Relaxed structures from a DFT study of C on Si's site next to interstitial H in SiC (P63mc); 4H polytype

They can include metastable forms, forms that only their symmetry keeps from distorting, and reference structures, such as a clean host or a free molecule. Many lattices were held, and may come from another functional. Learned potentials proposed many of the starting structures, and made any amorphous part.

A supercell with the defect (49 C, 1 H and 47 Si atoms, net moment 1 μB), relaxed in r2SCAN:
97
Lattice="9.2337 5.3311 0 -9.2337 5.3311 0 0 5.3311 10.0772" pbc="T T T"
Si -4.615 2.665 0
Si 1.538 2.665 0
Si -6.158 5.323 0.005
Si 3.081 5.323 0.005
Si -4.622 7.977 0.009
Si -1.539 7.977 0.008
Si 1.544 7.977 0.009
C -1.539 2.63 1.822
C 1.539 2.671 1.894
C -6.153 5.329 1.9
C -3.075 5.326 1.886
C -0.003 5.326 1.886
C 3.075 5.329 1.9
C 6.156 5.327 1.868
C -4.617 7.989 1.899
C -1.539 7.992 1.897
C 1.539 7.989 1.9
C 4.617 8.002 1.894
C 0 10.659 1.868
Si 0 1.773 2.499
Si -4.606 4.448 2.538
Si -1.538 4.422 2.492
Si 1.529 4.448 2.537
Si 4.616 4.439 2.52
Si -6.158 7.108 2.528
Si -3.074 7.101 2.53
Si -0.002 7.101 2.53
Si 3.081 7.108 2.528
Si 6.157 7.104 2.499
Si -1.539 9.782 2.503
Si 1.541 9.77 2.52
C -1.538 4.43 4.396
C 1.513 4.465 4.449
C -6.156 7.119 4.42
C -3.065 7.117 4.429
C -0.01 7.117 4.429
C 3.08 7.119 4.42
C 6.154 7.12 4.397
C -4.622 9.781 4.417
C -1.538 9.816 4.381
C 1.546 9.781 4.417
C 4.644 9.796 4.449
C 0.003 12.451 4.397
Si 3.065 5.343 5.049
Si -7.698 8.009 5.042
Si -4.614 8.003 5.043
Si 1.537 8.003 5.043
Si 4.621 8.009 5.042
Si 7.695 7.992 5.032
Si -1.538 8.057 5.008
Si -3.085 10.684 5.028
Si 0.008 10.684 5.028
Si 3.091 10.675 5.049
Si -3.025 5.346 5.083
Si -0.052 5.346 5.083
C -1.539 8.234 6.848
C -4.608 8.006 6.929
C 1.53 8.007 6.929
C 4.61 8.008 6.928
C -6.206 10.673 6.937
C -3.11 10.707 6.917
C 0.031 10.707 6.917
C 3.127 10.674 6.936
C -1.539 13.308 6.921
C 1.543 13.341 6.928
C -0.173 5.331 7.027
C 6.326 10.661 7.025
H -1.538 7.194 7.203
Si -3.1 8.948 7.536
Si 0.02 8.948 7.536
Si 1.462 6.232 7.583
Si -6.161 8.894 7.562
Si 3.081 8.894 7.562
Si 6.167 8.854 7.575
Si -4.65 11.57 7.559
Si -1.54 11.551 7.55
Si 1.569 11.572 7.559
Si 4.691 11.563 7.582
Si -0.014 14.186 7.576
C -1.541 5.666 7.745
C -1.54 6.083 9.266
C -3.083 8.879 9.428
C 0.004 8.879 9.428
C -1.54 11.538 9.449
C 1.533 6.217 9.467
C 6.147 8.847 9.462
C -6.16 8.878 9.458
C 3.08 8.879 9.458
C -4.624 11.538 9.455
C 1.546 11.539 9.455
C 4.622 11.547 9.467
C 0.007 14.178 9.462
Si -1.539 7.948 9.967
Si 6.15 10.625 10.057
Si -3.077 10.651 10.071
Si 0 10.651 10.071
Si 0.006 15.956 10.057

A supercell with the defect (49 C, 1 H and 47 Si atoms, net moment 1 μB), relaxed in HSE06:
97
Lattice="9.2337 5.3311 0 -9.2337 5.3311 0 0 5.3311 10.0772" pbc="T T T"
Si -4.615 2.665 0
Si 1.538 2.665 0
Si -6.158 5.323 0.005
Si 3.081 5.323 0.005
Si -4.622 7.977 0.009
Si -1.539 7.977 0.008
Si 1.544 7.977 0.009
C -1.539 2.629 1.82
C 1.539 2.672 1.894
C -6.153 5.328 1.901
C -3.075 5.326 1.886
C -0.003 5.325 1.886
C 3.075 5.329 1.901
C 6.156 5.327 1.868
C -4.617 7.989 1.9
C -1.539 7.992 1.898
C 1.539 7.989 1.9
C 4.617 8.003 1.894
C 0 10.659 1.868
Si 0 1.773 2.499
Si -4.605 4.448 2.539
Si -1.538 4.421 2.491
Si 1.529 4.448 2.538
Si 4.616 4.439 2.52
Si -6.158 7.108 2.528
Si -3.074 7.1 2.53
Si -0.002 7.1 2.53
Si 3.081 7.108 2.528
Si 6.157 7.103 2.499
Si -1.539 9.782 2.502
Si 1.541 9.77 2.52
C -1.538 4.43 4.396
C -6.156 7.119 4.42
C -3.065 7.117 4.429
C -0.011 7.116 4.429
C 3.08 7.119 4.421
C 6.154 7.12 4.397
C -4.622 9.781 4.417
C -1.538 9.818 4.381
C 1.547 9.781 4.417
C 0.003 12.452 4.397
C 1.513 4.466 4.45
C 4.645 9.797 4.45
Si 3.065 5.343 5.049
Si -7.699 8.01 5.041
Si -4.614 8.003 5.043
Si 1.537 8.003 5.043
Si 4.621 8.009 5.042
Si 7.695 7.992 5.032
Si -1.538 8.059 5.006
Si -3.085 10.684 5.027
Si 0.008 10.684 5.027
Si 3.091 10.675 5.048
Si -3.024 5.346 5.084
Si -0.053 5.346 5.084
C -1.539 8.236 6.848
C -4.608 8.006 6.93
C 1.53 8.007 6.93
C 4.611 8.009 6.928
C -6.208 10.674 6.937
C -3.111 10.709 6.917
C 0.032 10.709 6.917
C 3.129 10.675 6.937
C -1.539 13.308 6.921
C 1.543 13.341 6.929
C -0.179 5.333 7.03
C 6.333 10.663 7.029
H -1.538 7.199 7.203
Si -3.1 8.95 7.535
Si 0.021 8.951 7.535
Si 1.46 6.232 7.583
Si -6.161 8.894 7.562
Si 3.081 8.894 7.562
Si 6.169 8.855 7.576
Si -4.651 11.571 7.559
Si -1.54 11.552 7.551
Si 1.571 11.573 7.559
Si 4.693 11.563 7.582
Si -0.015 14.187 7.576
C -1.541 5.654 7.748
C -1.54 6.08 9.259
C -3.083 8.878 9.428
C 0.004 8.878 9.428
C -1.54 11.538 9.449
C 1.532 6.216 9.468
C 6.147 8.846 9.462
C -6.16 8.878 9.458
C 3.08 8.879 9.458
C -4.625 11.538 9.455
C 1.546 11.538 9.455
C 4.622 11.547 9.468
C 0.008 14.177 9.463
Si -1.539 7.945 9.964
Si 6.15 10.624 10.056
Si -3.078 10.651 10.071
Si 0 10.651 10.07
Si 0.005 15.956 10.056

A supercell with the defect (49 C, 1 H and 47 Si atoms, net moment 1 μB), relaxed in PBEsol:
97
Lattice="9.2337 5.3311 0 -9.2337 5.3311 0 0 5.3311 10.0772" pbc="T T T"
Si -4.616 2.666 0.001
Si 1.539 2.666 0.001
Si -6.158 5.322 0.006
Si 3.081 5.323 0.006
Si -4.622 7.976 0.009
Si -1.539 7.977 0.008
Si 1.544 7.977 0.009
C -1.539 2.627 1.817
C 1.539 2.672 1.895
C -6.153 5.328 1.901
C -3.075 5.325 1.886
C -0.003 5.325 1.885
C 3.074 5.329 1.901
C 6.156 5.328 1.866
C -4.617 7.988 1.901
C -1.539 7.992 1.898
C 1.538 7.989 1.901
C 4.616 8.003 1.895
C -0.001 10.659 1.867
Si 0 1.773 2.499
Si -4.605 4.448 2.54
Si -1.538 4.419 2.49
Si 1.528 4.448 2.54
Si 4.617 4.439 2.52
Si -6.158 7.108 2.529
Si -3.074 7.099 2.531
Si -0.003 7.099 2.53
Si 3.082 7.108 2.529
Si 6.157 7.103 2.499
Si -1.539 9.782 2.502
Si 1.54 9.77 2.52
C -1.538 4.429 4.394
C -6.157 7.119 4.42
C -3.065 7.116 4.429
C -0.01 7.115 4.429
C 3.081 7.119 4.421
C 6.154 7.12 4.396
C -4.622 9.781 4.417
C -1.538 9.817 4.382
C 1.547 9.781 4.417
C 0.004 12.452 4.396
C 1.512 4.467 4.451
C 4.646 9.798 4.452
Si 3.066 5.344 5.049
Si -7.699 8.01 5.041
Si -4.613 8.002 5.043
Si 1.537 8.003 5.043
Si 4.622 8.009 5.041
Si 7.695 7.992 5.032
Si -1.538 8.056 5.008
Si -3.085 10.684 5.028
Si 0.008 10.684 5.028
Si 3.091 10.675 5.049
Si -3.024 5.347 5.087
Si -0.053 5.347 5.086
C -4.609 8.007 6.93
C 1.531 8.007 6.93
C 4.611 8.011 6.928
C -1.538 8.23 6.852
C -6.209 10.675 6.937
C -3.112 10.708 6.917
C 0.033 10.709 6.917
C 3.13 10.676 6.937
C -1.539 13.309 6.92
C 1.542 13.344 6.928
C -0.188 5.34 7.032
C 6.341 10.671 7.03
H -1.538 7.172 7.215
Si -3.101 8.948 7.537
Si 0.022 8.949 7.536
Si -1.54 11.551 7.55
Si 1.458 6.232 7.581
Si -6.161 8.896 7.562
Si 3.081 8.895 7.562
Si 6.169 8.857 7.576
Si -4.652 11.572 7.559
Si 1.571 11.574 7.559
Si 4.694 11.562 7.58
Si -0.016 14.189 7.576
C -1.542 5.666 7.742
C -1.54 6.079 9.246
C -3.083 8.877 9.429
C 0.004 8.877 9.429
C -1.54 11.538 9.448
C 1.533 6.217 9.467
C 6.146 8.847 9.461
C -6.16 8.879 9.459
C 3.081 8.879 9.458
C -4.624 11.538 9.455
C 1.545 11.538 9.455
C 4.621 11.548 9.467
C 0.007 14.178 9.462
Si -1.539 7.942 9.962
Si 6.15 10.626 10.055
Si -3.077 10.65 10.071
Si -0.001 10.65 10.07
Si 0.006 15.957 10.054

A supercell with the defect (49 C, 1 H and 47 Si atoms, net moment 1 μB), relaxed in RPBE:
97
Lattice="9.2337 5.3311 0 -9.2337 5.3311 0 0 5.3311 10.0772" pbc="T T T"
Si -4.616 2.665 0
Si 1.538 2.665 0
Si -6.158 5.322 0.006
Si 3.081 5.323 0.005
Si -4.622 7.976 0.009
Si -1.539 7.977 0.008
Si 1.544 7.977 0.009
C -1.539 2.628 1.818
C 1.539 2.672 1.895
C -6.153 5.328 1.901
C -3.075 5.325 1.886
C -0.003 5.325 1.886
C 3.074 5.328 1.901
C 6.156 5.328 1.867
C -4.617 7.988 1.9
C -1.539 7.992 1.898
C 1.538 7.989 1.901
C 4.616 8.003 1.895
C 0 10.659 1.868
Si 0 1.773 2.499
Si -4.605 4.448 2.54
Si -1.538 4.419 2.491
Si 1.529 4.448 2.539
Si 4.617 4.439 2.52
Si -6.158 7.108 2.529
Si -3.074 7.099 2.531
Si -0.003 7.099 2.53
Si 3.082 7.108 2.529
Si 6.157 7.104 2.499
Si -1.539 9.782 2.502
Si 1.54 9.77 2.52
C -1.538 4.429 4.394
C 1.513 4.466 4.45
C -6.157 7.119 4.42
C -3.065 7.116 4.429
C -0.01 7.115 4.429
C 3.081 7.119 4.42
C 6.154 7.121 4.396
C -4.622 9.781 4.417
C -1.538 9.817 4.382
C 1.547 9.781 4.417
C 0.004 12.452 4.396
C 4.645 9.798 4.45
Si 3.066 5.344 5.049
Si -7.699 8.01 5.041
Si -4.613 8.002 5.043
Si 1.537 8.002 5.043
Si 4.622 8.009 5.041
Si 7.695 7.992 5.032
Si -1.538 8.057 5.007
Si -3.085 10.684 5.028
Si 0.008 10.684 5.028
Si 3.091 10.675 5.048
Si -3.025 5.346 5.085
Si -0.051 5.346 5.085
C -4.609 8.006 6.93
C 1.531 8.006 6.93
C 4.611 8.01 6.928
C -1.538 8.229 6.851
C -6.208 10.674 6.937
C -3.111 10.709 6.917
C 0.032 10.709 6.917
C 3.129 10.675 6.937
C -1.539 13.309 6.92
C 1.543 13.343 6.928
C -0.18 5.338 7.028
C 6.334 10.669 7.027
H -1.538 7.182 7.21
Si -3.101 8.948 7.537
Si 0.022 8.95 7.537
Si 1.461 6.231 7.581
Si -6.161 8.895 7.562
Si 3.08 8.895 7.562
Si 6.169 8.857 7.575
Si -4.652 11.572 7.559
Si -1.54 11.551 7.55
Si 1.571 11.573 7.559
Si 4.692 11.562 7.58
Si -0.015 14.189 7.576
C -1.541 5.665 7.743
C -1.54 6.083 9.255
C -3.083 8.877 9.429
C 0.004 8.877 9.429
C -1.54 11.538 9.448
C 1.533 6.217 9.467
C 6.146 8.847 9.462
C -6.16 8.878 9.458
C 3.081 8.879 9.458
C -4.624 11.538 9.455
C 1.545 11.538 9.455
C 4.621 11.548 9.467
C 0.008 14.178 9.462
Si -1.539 7.943 9.964
Si -3.077 10.65 10.071
Si 0 10.65 10.071
Si 6.15 10.626 10.056
Si 0.005 15.957 10.056
